Relaxed point defects in GaGeSbO6 (P42nm)

Each is one defect in a periodic cell, named by the atoms that it adds and removes. Nearby atoms may have rearranged, and its site needn't be the most stable one. Unless it was free, the lattice is the bulk crystal's, which may come from another functional.

Sb in place of one O atom (Ga10Ge10O59Sb11, charge +3), loosely relaxed in r2SCAN:
90
Lattice="0 4.5373 8.9506 9.0746 -4.5373 0 4.5373 9.0746 0" pbc="T T T"
Ga 4.709 -0.021 0.043
Ga 9.016 -0.008 0.015
Ga 4.358 4.361 0.026
Ga 9.207 4.465 0.049
Ga 13.386 4.524 0.055
Sb 6.776 -2.266 1.506
O 9.891 -0.99 1.489
O 3.709 0.89 1.505
O 8.243 0.872 1.534
Sb 2.226 2.164 1.527
Sb 11.339 2.186 1.494
Sb 6.832 2.272 1.505
O 9.949 3.538 1.55
O 5.405 3.679 1.484
O 3.764 5.428 1.487
O 8.348 5.359 1.543
O 12.737 5.476 1.539
O 5.315 8.279 1.511
O 5.364 -0.907 1.558
Sb 6.706 6.687 1.571
Ge 9.076 -0.069 2.948
O 3.149 3.204 2.946
O 7.689 -1.342 2.993
Ge 4.492 -0.004 2.977
O 10.482 1.214 2.979
O 1.362 1.311 3.025
O 5.893 1.321 2.951
O 7.695 3.193 2.991
Ge 4.545 4.522 2.964
Ge 9.103 4.491 2.966
O 10.467 5.82 2.984
O 3.148 7.682 2.966
O 7.658 7.748 2.99
Ge 4.504 9.047 2.95
O 5.894 5.795 3.171
O 8.212 0.914 4.368
Ga 6.793 2.241 4.446
O 5.361 3.543 4.389
O 9.914 3.556 4.447
O 3.683 5.393 4.435
O 8.243 5.432 4.404
O 12.699 5.38 4.38
Ga 2.272 6.739 4.432
Ga 11.309 6.741 4.448
O 5.33 8.114 4.401
O 9.932 8.137 4.378
O 3.72 0.917 4.461
Ga 2.3 2.326 4.484
O 0.812 3.636 4.46
Ga 6.839 6.843 4.496
O 5.938 10.352 5.818
Sb 8.874 -0.014 5.91
Sb 4.699 4.542 5.892
Sb 9.024 4.532 5.928
Sb 4.469 9.027 5.881
Sb 9.173 9.008 5.933
O 6.013 1.335 6
O 7.617 3.154 5.986
O 10.515 5.825 6.007
O 5.986 5.982 6.039
O 12.131 7.617 5.992
O 3.055 7.668 5.995
O 7.666 7.721 6.024
O 3.06 3.337 6.073
O 1.49 5.712 6.15
Ge 6.8 2.274 7.45
O 0.717 3.564 7.438
O 5.472 3.62 7.434
O 9.849 3.577 7.449
O 3.704 5.529 7.403
Ge 2.154 7.002 7.426
O 8.153 0.947 7.458
Ge 2.326 4.338 7.486
O 8.191 5.469 7.453
Ge 11.299 6.723 7.451
Ge 6.89 6.799 7.468
O 9.992 8.055 7.456
O 5.497 8.255 7.468
O 8.359 9.94 7.457
O 3.69 9.974 7.459
Sb 6.528 10.504 7.727
O 3.121 3.375 8.745
O 1.496 5.744 8.749
O 7.618 3.177 8.901
O 10.516 5.795 8.896
O 5.963 5.956 8.887
O 3.021 7.644 8.902
O 12.156 7.626 8.882
O 7.68 7.718 8.9
O 10.514 10.436 8.89

Sb in place of one O atom (Ga10Ge10O59Sb11, charge +5), loosely relaxed in r2SCAN:
90
Lattice="0 4.5373 8.9506 9.0746 -4.5373 0 4.5373 9.0746 0" pbc="T T T"
Ga 9.171 4.662 0.002
O 10.11 -0.81 1.423
O 3.627 5.409 1.411
Sb 6.83 -2.27 1.499
O 5.42 -0.872 1.519
O 3.667 0.751 1.509
O 8.292 0.862 1.499
Sb 2.28 2.135 1.484
Sb 11.353 2.414 1.528
O 5.45 3.628 1.511
O 9.904 3.728 1.512
O 8.137 5.438 1.498
O 12.74 5.381 1.524
O 5.405 8.218 1.497
Sb 6.867 2.164 1.552
Sb 6.898 6.99 1.612
O 7.794 -1.341 2.936
O 3.225 3.146 2.899
Ge 4.493 4.551 2.931
O 5.877 5.928 2.918
Ge 4.606 0.012 2.988
Ge 9.159 0.008 2.957
O 1.332 1.345 2.973
O 5.904 1.357 3
O 10.465 1.393 2.952
O 7.753 3.185 2.962
Ge 9.068 4.563 2.996
O 10.404 5.923 2.968
O 3.225 7.742 3.004
Ge 4.525 9.094 2.979
O 7.788 7.751 3.091
O 5.467 3.699 4.345
O 3.663 0.893 4.396
O 8.236 0.894 4.373
Ga 2.271 2.265 4.404
O 0.924 3.682 4.396
O 10.001 3.69 4.414
O 3.686 5.418 4.384
O 8.208 5.406 4.44
O 12.723 5.436 4.41
Ga 11.347 6.84 4.441
O 5.423 8.225 4.425
O 9.983 8.239 4.436
Ga 6.86 2.303 4.491
Ga 2.295 6.807 4.472
Ga 6.808 6.803 4.503
Sb 9.075 0.027 5.918
O 3.211 3.154 5.861
Sb 4.615 4.532 5.899
Sb 4.503 9.102 5.931
Sb 9.052 9.119 5.94
O 5.928 1.441 5.998
O 10.478 1.413 5.982
O 7.754 3.148 6.03
Sb 9.163 4.549 5.962
O 5.961 5.945 5.997
O 10.508 5.996 6.019
O 3.184 7.637 6.031
O 7.692 7.672 6.026
O 12.224 7.715 5.96
O 5.937 10.499 6.015
Ge 6.9 11.55 7.257
O 8.163 0.906 7.423
Ge 6.831 2.269 7.421
O 0.923 3.607 7.429
O 5.478 3.619 7.428
O 3.638 5.338 7.422
Ge 2.316 6.647 7.407
Ge 6.878 6.7 7.396
Ge 11.323 7.004 7.379
O 5.488 8.116 7.415
O 10.185 3.72 7.535
O 8.235 5.46 7.474
O 9.932 8.225 7.469
O 3.645 10.042 7.473
O 8.048 10.015 7.475
Ga 2.7 9.163 8.827
Ga 9.053 0.036 8.92
O 3.065 3.084 8.86
O 7.698 3.1 8.882
Ga 4.62 4.525 8.921
Ga 8.957 4.455 8.941
O 1.391 5.887 8.863
O 6.023 5.921 8.89
O 10.499 5.985 8.888
O 3.261 7.466 8.872
O 12.194 7.747 8.872
O 7.519 7.872 8.914
Sb 5.942 9.272 8.911
O 10.489 10.518 8.882

Sb in place of one O atom (Ga10Ge10O59Sb11, charge +2, atomic moments summing to 0.8 μB), loosely relaxed in r2SCAN:
90
Lattice="0 4.5373 8.9506 9.0746 -4.5373 0 4.5373 9.0746 0" pbc="T T T"
Sb 6.833 -2.327 1.446
Sb 2.217 2.222 1.416
Sb 11.256 2.259 1.425
Sb 6.814 6.802 1.409
O 5.512 -0.885 1.497
O 9.899 -0.73 1.47
O 3.744 0.767 1.519
O 8.033 0.86 1.516
Sb 6.73 2.325 1.477
O 9.937 3.708 1.497
O 5.461 3.808 1.5
O 12.715 5.323 1.478
O 8.179 5.386 1.507
O 3.633 5.464 1.462
O 5.445 8.236 1.494
Ge 4.571 -0.163 2.888
Ge 8.995 0.041 2.876
O 10.344 1.38 2.942
O 7.738 3.18 2.947
Ge 9.072 4.552 2.946
Ge 4.53 4.745 2.901
O 7.744 7.651 2.941
Ge 4.407 8.902 2.928
O 7.788 -1.463 2.955
O 3.407 3.3 2.958
O 10.417 5.881 2.952
O 5.874 5.981 2.951
O 3.117 7.646 2.955
O 5.734 1.493 3.073
Sb 1.38 1.776 4.04
Ga 4.247 2.378 4.312
O 0.812 3.684 4.345
O 3.598 0.675 4.385
O 8.144 0.809 4.378
Ga 11.243 2.226 4.442
O 9.922 3.673 4.402
O 8.161 5.384 4.399
O 3.67 5.485 4.419
Ga 11.318 6.762 4.449
O 9.997 8.18 4.377
Ga 7.014 2.301 4.462
O 5.492 3.769 4.465
O 12.664 5.345 4.502
Ga 6.822 6.797 4.457
O 5.396 8.167 4.46
Sb 9.021 -0.015 5.95
O 10.396 1.383 5.946
O 5.792 1.485 5.874
O 3.271 3.081 5.898
O 7.701 3.099 6.011
Sb 9.062 4.554 5.952
Sb 4.513 4.668 6.009
O 5.924 6 6.002
O 10.411 5.986 5.989
O 3.068 7.587 5.98
O 7.697 7.619 5.995
O 12.223 7.61 5.969
Sb 4.442 8.941 6.03
Sb 9.118 8.954 5.974
O 5.817 10.421 6.062
O 8.034 0.85 7.393
Ge 6.755 2.28 7.421
O 0.951 3.612 7.371
O 5.48 3.684 7.431
O 9.979 3.658 7.423
O 8.097 5.42 7.437
Ge 2.176 6.792 7.415
Ge 11.346 6.778 7.427
O 8.138 9.937 7.381
Ge 6.838 11.328 7.373
O 3.552 5.444 7.476
Ge 6.807 6.801 7.459
O 5.441 8.134 7.479
O 10.045 8.178 7.464
O 3.538 9.915 7.464
O 3.186 3.106 8.826
O 1.291 5.922 8.755
O 10.385 5.964 8.845
O 5.918 10.489 8.831
O 7.691 3.085 8.852
Ga 4.557 4.521 8.936
Ga 9.006 4.541 8.917
O 5.884 5.971 8.891
O 3.113 7.643 8.861
O 12.225 7.642 8.864
O 7.685 7.669 8.882
Ga 13.604 9.042 8.882
Ga 4.505 9.069 8.937
Ga 9.039 9.087 8.928
O 10.413 10.488 8.851

Sb in place of one O atom (Ga10Ge10O59Sb11, charge +4, atomic moments summing to 0.8 μB), loosely relaxed in r2SCAN:
90
Lattice="0 4.5373 8.9506 9.0746 -4.5373 0 4.5373 9.0746 0" pbc="T T T"
Ga 4.747 -0.001 0.047
Ga 9.02 -0.013 0.015
Ga 4.292 4.346 0.042
Ga 9.21 4.478 0.03
Ga 13.384 4.517 0.034
Sb 6.793 -2.271 1.502
O 9.893 -0.993 1.495
O 3.716 0.887 1.505
O 8.238 0.875 1.531
Sb 2.227 2.16 1.543
Sb 11.316 2.202 1.492
Sb 6.84 2.292 1.497
O 9.924 3.578 1.547
O 5.403 3.696 1.468
O 3.739 5.433 1.486
O 8.292 5.413 1.508
O 12.756 5.447 1.537
O 5.338 8.222 1.491
O 5.384 -0.897 1.562
Sb 6.803 6.811 1.573
Ge 9.073 -0.067 2.947
Ge 4.552 4.541 2.949
Ge 4.506 9.03 2.947
O 7.696 -1.355 2.99
Ge 4.534 0.035 2.98
O 10.471 1.228 2.978
O 1.366 1.28 3.031
O 5.905 1.35 2.951
O 3.157 3.2 2.953
O 7.699 3.216 2.98
Ge 9.085 4.512 2.964
O 10.444 5.832 2.969
O 3.146 7.687 2.958
O 7.686 7.787 3.013
O 5.913 5.85 3.074
O 8.213 0.903 4.373
Ga 6.808 2.25 4.449
O 5.4 3.591 4.37
O 9.918 3.567 4.437
O 3.71 5.413 4.421
O 8.231 5.438 4.403
O 12.691 5.378 4.37
Ga 2.269 6.733 4.43
Ga 11.3 6.748 4.445
O 5.329 8.117 4.405
O 9.945 8.162 4.38
O 3.719 0.932 4.462
Ga 2.302 2.323 4.503
O 0.818 3.622 4.455
Ga 6.829 6.836 4.496
Sb 8.89 -0.033 5.911
Sb 4.698 4.536 5.89
Sb 9.032 4.525 5.924
Sb 4.429 9.02 5.871
Sb 9.165 9.026 5.93
O 5.92 10.356 5.878
O 5.995 1.357 6.002
O 7.621 3.154 5.986
O 10.512 5.829 6.003
O 5.969 5.996 6.041
O 3.058 7.632 6.011
O 12.137 7.608 5.994
O 7.663 7.727 6.016
O 3.08 3.334 6.081
O 1.498 5.683 6.15
O 8.156 0.935 7.446
Ge 6.804 2.273 7.446
O 5.475 3.622 7.441
O 9.852 3.569 7.449
O 3.696 5.475 7.438
O 8.196 5.462 7.448
Ge 11.287 6.733 7.448
Ge 2.125 6.956 7.429
O 9.984 8.072 7.447
O 0.728 3.513 7.453
Ge 2.34 4.264 7.522
Ge 6.914 6.788 7.457
O 5.512 8.295 7.473
O 8.309 9.949 7.452
O 3.677 9.967 7.464
Sb 6.451 10.339 7.77
O 3.13 3.312 8.832
O 1.494 5.698 8.763
O 7.631 3.163 8.899
O 10.5 5.811 8.895
O 5.973 5.981 8.878
O 3.003 7.608 8.896
O 12.139 7.635 8.883
O 7.681 7.74 8.887
O 10.514 10.436 8.89

Sb in place of one Ga atom (Ga9Ge10O60Sb11, charge +2), loosely relaxed in r2SCAN:
90
Lattice="0 4.5373 8.9506 9.0746 -4.5373 0 4.5373 9.0746 0" pbc="T T T"
Sb 6.748 -2.226 1.469
O 9.944 -0.863 1.497
O 5.368 -0.844 1.505
O 3.65 0.882 1.517
O 8.209 0.861 1.499
Sb 11.324 2.228 1.506
Sb 2.296 2.313 1.514
Sb 6.805 2.272 1.474
O 5.404 3.682 1.517
O 9.965 3.655 1.513
O 3.674 5.404 1.513
O 8.249 5.383 1.505
O 12.745 5.407 1.516
Sb 6.866 6.763 1.481
O 5.412 8.21 1.518
O 7.723 -1.369 2.942
Ge 9.061 -0.007 2.928
Ge 4.527 0.021 2.961
O 10.421 1.338 2.984
O 1.347 1.354 2.96
O 5.881 1.362 2.961
O 3.194 3.201 2.996
O 7.725 3.18 2.961
Ge 4.553 4.549 2.963
Ge 9.088 4.515 2.96
O 5.894 5.912 2.958
O 10.446 5.876 2.953
O 3.198 7.728 2.955
O 7.713 7.733 2.96
Ge 4.544 9.076 3.028
O 3.664 0.873 4.418
O 8.181 0.868 4.376
O 0.869 3.647 4.377
O 5.413 3.682 4.415
O 9.953 3.654 4.406
O 3.668 5.43 4.401
O 8.209 5.403 4.395
O 12.747 5.421 4.424
Ga 11.34 6.808 4.445
O 5.427 8.208 4.426
O 9.954 8.202 4.391
Ga 2.278 2.263 4.473
Ga 6.789 2.279 4.451
Ga 11.348 2.274 4.457
Ga 6.824 6.802 4.464
Sb 9.075 0 5.874
Sb 9.066 4.528 5.945
Sb 4.527 4.562 5.948
Sb 9.092 9.056 5.945
O 5.951 1.397 5.997
O 10.467 1.4 5.991
O 7.673 3.114 5.997
O 3.123 3.151 6.004
O 5.942 5.949 5.994
O 10.479 5.927 5.968
O 3.139 7.687 5.977
O 7.682 7.668 5.995
O 12.222 7.671 5.988
Sb 4.551 9.084 5.973
O 5.943 10.498 6.011
O 8.165 0.906 7.431
Ge 6.746 2.321 7.427
O 0.913 3.634 7.432
O 5.423 3.644 7.449
O 9.991 3.616 7.44
O 8.164 5.445 7.436
O 3.597 5.47 7.44
Ge 2.288 6.844 7.404
Ge 6.812 6.805 7.435
Ge 11.324 6.77 7.397
O 10.021 8.146 7.436
O 8.194 9.972 7.448
Ge 6.873 11.297 7.437
O 5.456 8.167 7.453
O 3.623 9.998 7.453
Sb 9.078 0.002 8.928
O 7.682 3.121 8.875
O 3.128 3.16 8.882
Ga 9.069 4.545 8.919
Ga 4.518 4.583 8.932
O 1.389 5.937 8.897
O 5.929 5.941 8.88
O 10.49 5.942 8.875
O 3.126 7.674 8.88
O 7.689 7.672 8.88
O 12.229 7.679 8.893
Ga 9.097 9.031 8.929
Ga 4.547 9.071 8.94
O 5.935 10.495 8.884
O 10.489 10.453 8.873

Ge in place of one O atom (Ga10Ge11O59Sb10, charge +2), loosely relaxed in r2SCAN:
90
Lattice="0 4.5373 8.9506 9.0746 -4.5373 0 4.5373 9.0746 0" pbc="T T T"
Ga 9.063 -0.019 0.011
Ga 4.319 4.378 0.046
Ga 9.195 4.484 0.04
Ga 13.459 4.589 0.035
Ga 4.69 0.071 0.076
O 3.28 -1.212 0.168
Sb 6.679 6.629 1.437
Sb 6.786 -2.253 1.503
O 9.94 -0.9 1.513
O 3.716 0.934 1.545
O 8.2 0.851 1.52
Sb 2.224 2.204 1.513
Sb 11.335 2.23 1.488
Sb 6.82 2.276 1.52
O 5.408 3.697 1.492
O 3.693 5.396 1.504
O 8.286 5.357 1.532
O 12.681 5.41 1.549
O 5.345 8.232 1.498
O 5.476 -0.795 1.571
O 9.981 3.627 1.551
O 7.67 7.685 2.912
Ge 4.514 9.021 2.936
O 7.743 -1.378 2.989
Ge 4.474 -0.031 2.967
Ge 9.073 -0.038 2.956
O 1.325 1.324 2.999
O 10.429 1.293 2.969
O 5.86 1.377 2.979
O 3.161 3.19 2.962
O 7.727 3.191 2.988
Ge 4.534 4.526 2.968
Ge 9.086 4.537 2.971
O 10.412 5.9 2.982
O 3.171 7.665 2.977
O 5.869 5.837 3.097
O 3.663 0.838 4.439
O 8.15 0.886 4.358
Ga 11.318 2.222 4.448
O 9.962 3.646 4.418
O 5.43 3.657 4.398
O 12.658 5.344 4.371
O 3.659 5.408 4.418
O 8.206 5.416 4.435
Ga 6.836 6.844 4.439
O 5.349 8.134 4.399
O 9.958 8.165 4.382
Ga 2.259 2.257 4.456
Ga 6.784 2.271 4.454
O 0.845 3.668 4.456
Ga 11.334 6.775 4.456
O 5.89 10.328 5.841
Sb 8.936 0.06 5.912
O 3.225 3.188 5.892
Sb 9.073 4.518 5.943
Sb 4.653 4.6 5.898
Sb 4.426 9.02 5.879
Sb 9.165 9.017 5.932
O 5.919 1.42 6.002
O 10.405 1.406 5.978
O 7.644 3.15 5.993
O 10.517 5.878 6.013
O 12.205 7.634 5.993
O 7.696 7.669 6.001
O 5.88 6.093 6.084
O 3.165 7.552 6.072
O 8.075 0.948 7.444
Ge 6.781 2.302 7.449
O 5.454 3.681 7.448
O 3.411 5.207 7.425
Ge 2.119 6.781 7.442
Ge 11.343 6.772 7.449
O 10.037 8.106 7.449
Ge 2.511 3.438 7.535
O 9.958 3.611 7.453
O 0.773 3.79 7.453
O 8.177 5.425 7.452
Ge 6.947 6.791 7.466
O 5.633 8.46 7.536
O 8.252 9.826 7.466
O 3.688 9.979 7.473
Ge 6.495 10.227 7.599
O 3.113 7.54 8.85
O 7.655 3.16 8.898
O 1.33 5.903 8.901
O 10.497 5.866 8.89
O 5.908 6.045 8.854
O 12.209 7.643 8.887
O 7.736 7.662 8.918
O 10.447 10.506 8.893

Ge in place of one O atom (Ga10Ge11O59Sb10, charge +4), loosely relaxed in r2SCAN:
90
Lattice="0 4.5373 8.9506 9.0746 -4.5373 0 4.5373 9.0746 0" pbc="T T T"
Ga 9.386 4.562 0.012
O 5.49 3.762 1.355
O 8.145 5.376 1.424
Sb 6.828 -2.205 1.498
O 9.947 -0.892 1.524
O 5.394 -0.833 1.505
O 3.636 0.821 1.505
O 8.254 0.879 1.496
Sb 2.197 2.176 1.485
Sb 6.817 2.18 1.53
Sb 11.328 2.285 1.502
O 9.916 3.657 1.548
O 12.728 5.427 1.537
O 3.732 5.476 1.512
Sb 6.808 6.925 1.546
O 5.351 8.207 1.493
O 3.227 3.175 2.878
O 10.38 5.921 2.936
O 7.712 -1.316 2.989
Ge 4.535 0.012 2.963
Ge 9.099 0 2.964
O 1.334 1.317 2.993
O 10.454 1.335 2.967
O 5.838 1.387 2.986
O 7.684 3.209 2.951
Ge 9.056 4.547 2.98
Ge 4.549 4.56 2.959
O 5.917 5.899 2.962
O 3.176 7.731 2.975
O 7.742 7.732 3.002
Ge 4.486 9.079 2.977
O 3.638 0.879 4.408
O 8.185 0.899 4.381
Ga 2.275 2.29 4.399
O 0.871 3.662 4.412
O 5.432 3.697 4.381
O 9.952 3.662 4.393
O 3.686 5.436 4.387
O 8.199 5.424 4.424
O 12.717 5.429 4.419
O 5.407 8.215 4.425
O 9.93 8.213 4.413
Ga 6.795 2.285 4.48
Ga 2.286 6.818 4.463
Ga 6.815 6.827 4.478
Ga 11.312 6.814 4.457
Sb 9.02 0.017 5.921
O 3.195 3.162 5.887
Sb 9.11 4.522 5.942
Sb 4.569 4.579 5.925
Sb 4.535 9.117 5.938
Sb 9.058 9.087 5.936
O 5.878 1.442 6.027
O 10.473 1.377 5.956
O 7.658 3.168 5.985
O 10.495 5.932 6.006
O 5.918 6.004 6.005
O 3.182 7.667 6.043
O 7.635 7.708 6.037
O 12.178 7.687 5.99
O 5.974 10.506 6.01
Ge 6.837 11.595 7.277
O 8.134 0.938 7.417
Ge 6.825 2.328 7.428
O 0.853 3.611 7.443
O 10.002 3.593 7.431
O 5.445 3.657 7.436
O 3.592 5.405 7.427
Ge 2.209 6.724 7.402
Ge 6.872 6.681 7.409
Ge 11.327 6.835 7.425
O 9.952 8.157 7.437
O 8.222 5.457 7.456
O 8.036 9.964 7.548
O 3.679 10.071 7.46
O 5.517 8.301 7.58
O 3.06 3.14 8.848
Ge 6.621 9.302 8.82
Ga 8.987 0.043 8.93
O 7.69 3.176 8.882
Ga 9.122 4.494 8.935
Ga 4.543 4.558 8.923
O 1.344 5.878 8.867
O 10.537 5.884 8.887
O 5.964 5.953 8.873
O 3.076 7.521 8.871
O 12.145 7.733 8.89
O 7.664 7.766 8.892
Ga 4.026 9.009 8.947
O 10.502 10.553 8.883

Ge in place of one O atom (Ga10Ge11O59Sb10, charge +6), loosely relaxed in r2SCAN:
90
Lattice="0 4.5373 8.9506 9.0746 -4.5373 0 4.5373 9.0746 0" pbc="T T T"
O 3.235 -1.372 0.009
Ga 9.164 -0.02 0.019
Ga 13.573 4.559 0.011
Ga 9.064 4.492 0.085
Sb 6.795 -2.284 1.448
Sb 2.3 2.284 1.427
O 5.414 -0.869 1.472
O 9.964 -0.869 1.526
O 3.663 0.85 1.502
O 8.186 0.891 1.478
Sb 6.788 2.289 1.493
Sb 11.394 2.303 1.527
O 5.456 3.744 1.473
O 9.964 3.675 1.547
O 3.714 5.446 1.518
O 8.19 5.399 1.542
O 12.757 5.437 1.531
Sb 6.81 6.827 1.53
O 5.436 8.245 1.539
Ge 4.551 -0.047 2.844
O 7.669 -1.296 2.923
Ge 9.019 0.017 2.922
O 10.429 1.314 2.936
O 3.283 3.19 2.891
Ge 4.575 4.56 2.934
Ge 4.587 9.155 2.934
O 1.411 1.417 2.98
O 5.795 1.39 2.99
O 7.732 3.204 2.956
Ge 9.128 4.523 2.964
O 5.874 5.931 3.016
O 10.413 5.926 2.971
O 3.259 7.747 3.048
O 7.709 7.723 3.046
Ga 2.305 2.582 4.314
O 12.785 5.632 4.337
O 8.161 0.892 4.374
Ga 6.85 2.336 4.427
O 0.778 3.644 4.426
O 10.024 3.605 4.38
O 5.443 3.698 4.409
O 3.638 5.339 4.402
Ga 6.907 6.544 4.445
Ga 2.21 6.648 4.421
Ga 11.304 6.918 4.39
O 9.882 8.266 4.374
O 8.322 5.357 4.463
O 5.391 8.447 4.61
O 3.304 0.793 4.678
Ge 6.601 9.021 5.846
Sb 8.976 0.038 5.941
Sb 4.551 4.537 5.943
O 10.426 1.339 5.997
O 5.945 1.529 5.987
O 3.037 3.119 5.992
O 7.706 3.124 5.998
Sb 9.183 4.386 5.951
O 10.737 5.72 5.987
O 5.962 5.984 6.035
O 3.1 7.443 5.976
O 7.721 7.622 5.996
O 12.026 7.786 5.996
Sb 3.72 9.186 5.953
Sb 9.29 9.168 5.958
O 5.356 8.616 7.087
O 7.76 9.897 7.169
O 0.814 3.551 7.396
O 5.469 3.646 7.422
O 3.585 5.363 7.432
O 8.334 5.398 7.415
O 8.132 0.927 7.465
Ge 6.846 2.322 7.469
O 10.073 3.567 7.475
Ge 6.975 6.536 7.494
Ge 2.223 6.665 7.464
Ge 11.308 6.915 7.522
O 9.885 8.166 7.476
O 3.646 10.23 7.537
Ge 6.846 11.614 7.586
O 3.217 7.656 8.809
O 7.625 7.692 8.815
O 10.394 10.483 8.838
O 7.687 3.16 8.889
Ga 4.582 4.566 8.918
O 1.402 5.875 8.904
O 5.907 5.973 8.856
O 10.48 5.987 8.915
O 12.171 7.78 8.929
Ga 4.565 9.167 8.939
O 5.969 10.559 8.886

Ge in place of one O atom (Ga10Ge11O59Sb10, charge +3, atomic moments summing to 0.9 μB), loosely relaxed in r2SCAN:
90
Lattice="0 4.5373 8.9506 9.0746 -4.5373 0 4.5373 9.0746 0" pbc="T T T"
Ga 9.032 -0.014 0.013
Ga 4.33 4.387 0.025
Ga 9.182 4.492 0.025
Ga 13.406 4.537 0.033
Ga 4.752 0.012 0.067
Sb 6.792 -2.271 1.505
O 9.906 -0.971 1.497
O 3.727 0.905 1.521
O 8.219 0.857 1.531
Sb 2.238 2.176 1.535
Sb 11.319 2.215 1.494
Sb 6.832 2.284 1.501
O 9.944 3.605 1.545
O 5.408 3.697 1.47
O 3.72 5.423 1.487
O 8.281 5.389 1.512
O 12.732 5.434 1.541
Sb 6.762 6.751 1.483
O 5.34 8.233 1.488
O 5.425 -0.865 1.577
Ge 4.544 4.536 2.945
Ge 4.512 9.029 2.948
O 7.711 -1.367 2.993
Ge 9.073 -0.065 2.951
Ge 4.509 0.013 2.984
O 10.453 1.248 2.976
O 1.355 1.301 3.025
O 5.888 1.357 2.961
O 3.156 3.196 2.969
O 7.713 3.196 2.98
Ge 9.082 4.518 2.963
O 10.429 5.857 2.977
O 3.155 7.68 2.969
O 7.684 7.746 2.95
O 5.895 5.848 3.058
O 8.191 0.886 4.373
O 5.412 3.605 4.369
O 9.931 3.59 4.43
O 3.7 5.412 4.414
O 8.214 5.42 4.405
O 12.689 5.382 4.373
Ga 2.258 6.735 4.447
O 5.351 8.144 4.404
O 9.94 8.178 4.393
O 3.684 0.906 4.459
Ga 6.801 2.247 4.45
Ga 2.28 2.295 4.527
O 0.827 3.627 4.46
Ga 6.832 6.841 4.451
Ga 11.305 6.767 4.454
Sb 8.915 -0.006 5.919
Sb 9.043 4.521 5.927
Sb 4.695 4.553 5.879
Sb 4.444 9.044 5.881
Sb 9.137 9.038 5.947
O 5.951 1.391 6.008
O 7.639 3.138 5.985
O 10.492 5.862 6.002
O 5.949 6.017 6.029
O 3.094 7.625 6.017
O 12.158 7.619 5.999
O 7.68 7.691 5.999
O 5.928 10.367 5.962
O 3.116 3.314 6.057
O 1.458 5.755 6.086
O 8.129 0.936 7.449
Ge 6.795 2.283 7.447
O 9.891 3.583 7.449
O 5.49 3.66 7.438
O 3.633 5.438 7.428
O 8.177 5.436 7.445
Ge 11.297 6.746 7.449
Ge 6.913 6.785 7.448
Ge 2.145 6.914 7.429
O 0.729 3.56 7.461
O 9.998 8.1 7.451
O 5.538 8.294 7.466
O 8.229 9.914 7.463
O 3.638 9.952 7.462
Ge 2.398 4.094 7.552
Ge 6.458 10.151 7.731
O 1.483 5.725 8.793
O 7.644 3.153 8.9
O 3.215 3.32 8.91
O 10.48 5.843 8.898
O 5.954 5.994 8.871
O 3.043 7.607 8.889
O 12.156 7.637 8.885
O 7.701 7.698 8.893
O 10.479 10.47 8.89

Ge in place of one O atom (Ga10Ge11O59Sb10, charge +5, atomic moments summing to 0.7 μB), loosely relaxed in r2SCAN:
90
Lattice="0 4.5373 8.9506 9.0746 -4.5373 0 4.5373 9.0746 0" pbc="T T T"
O 3.203 -1.347 0.009
Ga 9.129 -0.004 0.004
Ga 9.047 4.516 0.044
Ga 13.566 4.552 0.002
Sb 2.285 2.288 1.436
Sb 6.782 -2.274 1.453
O 5.392 -0.86 1.503
O 9.941 -0.876 1.517
O 3.669 0.879 1.512
O 8.187 0.889 1.485
Sb 6.787 2.283 1.495
Sb 11.38 2.299 1.51
O 5.435 3.722 1.489
O 9.944 3.671 1.527
O 3.716 5.447 1.51
O 8.2 5.416 1.533
O 12.751 5.433 1.525
Sb 6.808 6.821 1.524
O 5.415 8.224 1.53
O 7.681 -1.317 2.931
Ge 4.522 -0.013 2.895
Ge 9.023 0.006 2.925
O 10.426 1.312 2.93
O 3.241 3.212 2.904
Ge 4.56 4.564 2.943
Ge 4.575 9.132 2.927
O 1.412 1.387 2.987
O 5.818 1.385 2.996
O 7.719 3.216 2.956
Ge 9.111 4.532 2.959
O 5.878 5.922 3.009
O 10.424 5.905 2.967
O 3.237 7.74 3.035
O 7.687 7.744 3.032
Ga 2.301 2.53 4.335
O 12.777 5.572 4.34
O 8.174 0.894 4.375
Ga 11.259 2.128 4.417
Ga 6.849 2.341 4.434
O 0.79 3.639 4.422
O 9.985 3.617 4.385
O 5.416 3.684 4.411
O 3.641 5.366 4.407
O 8.294 5.406 4.45
Ga 11.315 6.881 4.399
O 9.91 8.217 4.372
Ga 6.864 6.635 4.452
O 3.477 0.815 4.6
O 5.421 8.378 4.6
Sb 8.984 0.026 5.941
Sb 9.153 4.447 5.95
Sb 4.547 4.545 5.947
Sb 3.874 9.117 5.947
Ge 6.581 9.21 5.886
O 10.425 1.336 5.996
O 5.989 1.492 5.986
O 3.047 3.119 5.99
O 7.69 3.155 5.999
O 10.715 5.747 5.993
O 5.964 5.969 6.022
O 3.056 7.462 5.975
O 7.667 7.728 5.991
O 12.066 7.758 5.993
Sb 9.326 9.127 5.952
O 5.419 8.434 7.179
O 7.944 9.928 7.248
O 0.831 3.561 7.405
O 5.443 3.631 7.428
O 3.584 5.386 7.435
O 8.292 5.464 7.411
O 8.141 0.932 7.46
Ge 6.841 2.324 7.461
O 10.025 3.573 7.467
Ge 6.913 6.632 7.474
Ge 2.198 6.68 7.466
Ge 11.321 6.867 7.497
O 9.914 8.125 7.471
O 3.686 10.176 7.51
Ge 6.853 11.594 7.571
O 3.185 7.663 8.815
O 7.618 7.707 8.835
O 10.41 10.481 8.841
O 7.668 3.174 8.889
Ga 4.575 4.571 8.933
O 1.391 5.876 8.908
O 5.907 5.975 8.858
O 10.498 5.951 8.904
O 12.183 7.747 8.907
Ga 4.574 9.126 8.943
O 5.991 10.525 8.868
